Relaxed structures from a DFT study of one Zn atom on free-standing graphene with a six-atom hole (one ring) whose 6 rim atoms are replaced by N

They can include metastable forms and reference structures, such as a clean host or a free molecule. Learned potentials proposed many of the starting structures, and made any amorphous part.

A slab (C60N6Zn), relaxed in r2SCAN+rVV10:
67
Lattice="14.7285 0 0 -7.3642 12.7552 0 0 0 14" pbc="T T F"
C 6.108 0.734 0.026
C 8.594 0.739 0.027
C 3.603 0.751 0.026
C 11.117 0.768 0.026
Zn 0.523 0.959 0.029
C 4.858 1.435 0.025
C 7.351 1.443 0.027
C 9.837 1.441 0.027
N 12.276 1.444 0.026
N 2.418 1.455 0.028
N 0.006 2.848 0.029
C 12.273 2.802 0.026
C 2.438 2.851 0.028
C 4.887 2.864 0.026
C 7.353 2.864 0.027
C 9.821 2.858 0.027
C -1.195 3.522 0.027
C 1.206 3.563 0.028
C 3.657 3.572 0.027
C 6.114 3.571 0.028
C 8.581 3.571 0.028
C 11.052 3.561 0.027
C -1.231 4.95 0.026
C 1.221 4.979 0.028
C 3.669 4.998 0.028
C 6.125 4.998 0.03
C 8.58 4.996 0.03
C 11.039 4.983 0.027
C -2.463 5.682 0.027
C -0.007 5.69 0.027
C 2.449 5.702 0.029
C 4.902 5.711 0.03
C 7.352 5.707 0.03
C 9.807 5.706 0.029
C -2.47 7.113 0.028
C -0.01 7.106 0.029
C 2.451 7.126 0.03
C 4.905 7.133 0.031
C 7.352 7.135 0.03
C 9.801 7.128 0.029
C -3.702 7.838 0.028
C -1.241 7.825 0.029
C 1.221 7.829 0.03
C 3.681 7.84 0.031
C 6.133 7.856 0.031
C 8.574 7.853 0.029
C -1.242 9.243 0.029
C 1.222 9.246 0.031
C -3.715 9.265 0.028
C 3.692 9.265 0.031
C 6.184 9.288 0.029
C 8.514 9.289 0.028
C -4.938 10.037 0.027
C -2.48 9.96 0.028
C -0.008 9.954 0.03
C 2.459 9.961 0.031
C 4.907 10.025 0.029
N 7.352 9.955 0.028
N -4.932 11.379 0.026
C -2.486 11.378 0.027
C -0.007 11.372 0.029
C 2.469 11.377 0.029
N 4.901 11.37 0.028
C 3.743 12.043 0.027
C -3.755 12.056 0.026
C -1.249 12.077 0.027
C 1.228 12.078 0.028

A slab (C60N6Zn), relaxed in r2SCAN+rVV10:
67
Lattice="14.7285 0 0 -7.3642 12.7552 0 0 0 14" pbc="T T F"
C 6.133 0.725 6.996
C 8.61 0.726 6.995
C 11.115 0.748 6.996
C 3.618 0.76 6.999
N 2.46 1.433 7.002
C 4.891 1.426 6.998
C 7.367 1.431 6.998
C 9.847 1.426 7.001
N 12.293 1.424 7.004
N 0.009 2.848 7.012
C 2.454 2.778 7.001
C 4.902 2.842 6.999
C 7.369 2.849 7.005
C 9.841 2.843 7.013
C 12.299 2.766 7.015
C -1.153 3.514 7.018
C 1.177 3.515 7.006
C 3.669 3.538 6.997
C 11.076 3.538 7.021
C 6.139 3.557 7.001
C 8.603 3.56 7.012
C 1.227 4.948 7.003
C -1.213 4.95 7.02
C 3.68 4.963 6.991
C 6.14 4.974 6.998
C 8.602 4.978 7.015
C 11.062 4.965 7.026
C -2.44 5.675 7.025
C 0.008 5.668 7.01
C 2.456 5.67 6.991
C 4.91 5.677 6.989
C 7.37 5.697 7.004
C 9.831 5.69 7.022
C -2.446 7.097 7.021
C 0.009 7.097 7.003
C 2.459 7.092 6.984
C 4.912 7.101 6.982
C 7.368 7.113 6.999
C 9.824 7.121 7.019
C -3.678 7.82 7.019
C -1.219 7.807 7.01
C 1.236 7.806 6.988
C 3.692 7.805 6.977
C 6.14 7.824 6.986
C 8.592 7.853 7.007
C -3.691 9.242 7.011
C -1.221 9.232 7.001
C 1.246 9.233 6.982
C 3.704 9.231 6.974
C 6.155 9.24 6.984
C 8.556 9.282 7.001
C -2.461 9.945 7.004
C 0.008 9.94 6.989
C 2.474 9.939 6.975
C -4.913 10.001 7.005
C 4.923 9.952 6.977
N 7.354 9.955 6.991
N 4.942 11.348 6.981
N -4.916 11.359 7
C -2.476 11.362 6.998
C 0.01 11.36 6.987
C 2.503 11.369 6.98
Zn 6.837 11.844 6.984
C -3.756 12.035 6.999
C -1.234 12.064 6.993
C 1.253 12.069 6.986
C 3.758 12.052 6.984

A slab (C60N6Zn), relaxed in r2SCAN+rVV10:
67
Lattice="14.7285 0 0 -7.3642 12.7552 0 0 0 14" pbc="T T F"
C 3.6 0.735 7.007
C 6.124 0.705 7.009
C 8.611 0.7 7.006
C 11.116 0.719 7.003
Zn -0.524 0.925 7
N 2.44 1.409 7.006
C 4.88 1.407 7.009
C 7.366 1.408 7.009
C 9.858 1.4 7.005
N 12.297 1.419 7.004
N -0.016 2.813 7.003
C 2.445 2.769 7.004
C 4.897 2.825 7.007
C 7.365 2.83 7.008
C 9.831 2.831 7.005
C 12.281 2.816 7.004
C -1.216 3.525 7.002
C 1.187 3.487 7.001
C 3.665 3.526 7.003
C 6.135 3.537 7.006
C 8.602 3.537 7.005
C 11.059 3.537 7.003
C -1.23 4.943 7
C 1.222 4.916 6.998
C 3.678 4.95 6.998
C 6.138 4.963 7
C 8.593 4.965 7.001
C 11.048 4.963 7.001
C 2.451 5.647 6.996
C -2.46 5.667 7
C -0.004 5.654 6.997
C 4.91 5.672 6.996
C 7.364 5.673 6.998
C 9.815 5.677 7
C -2.461 7.091 6.998
C -0.001 7.071 6.996
C 2.46 7.08 6.992
C 4.917 7.095 6.992
C 7.365 7.103 6.994
C 9.813 7.1 6.997
C -3.693 7.806 6.998
C -1.233 7.793 6.997
C 1.23 7.79 6.994
C 3.689 7.802 6.991
C 6.142 7.819 6.992
C 8.583 7.823 6.995
C -3.704 9.232 6.999
C -1.232 9.211 6.999
C 1.232 9.208 6.995
C 3.703 9.231 6.991
C 6.203 9.255 6.991
C 8.533 9.257 6.995
C -2.47 9.926 7.001
C -0.003 9.919 6.999
C 2.468 9.925 6.994
N 7.363 9.923 6.994
C -4.92 9.992 6.999
C 4.924 10.001 6.992
N -4.91 11.338 7.002
C -2.478 11.343 7.005
C -0.003 11.338 7.003
C 2.475 11.343 6.998
N 4.919 11.344 6.995
C -3.754 12.009 7.005
C -1.24 12.042 7.007
C 1.237 12.043 7.003
C 3.743 12.018 6.998
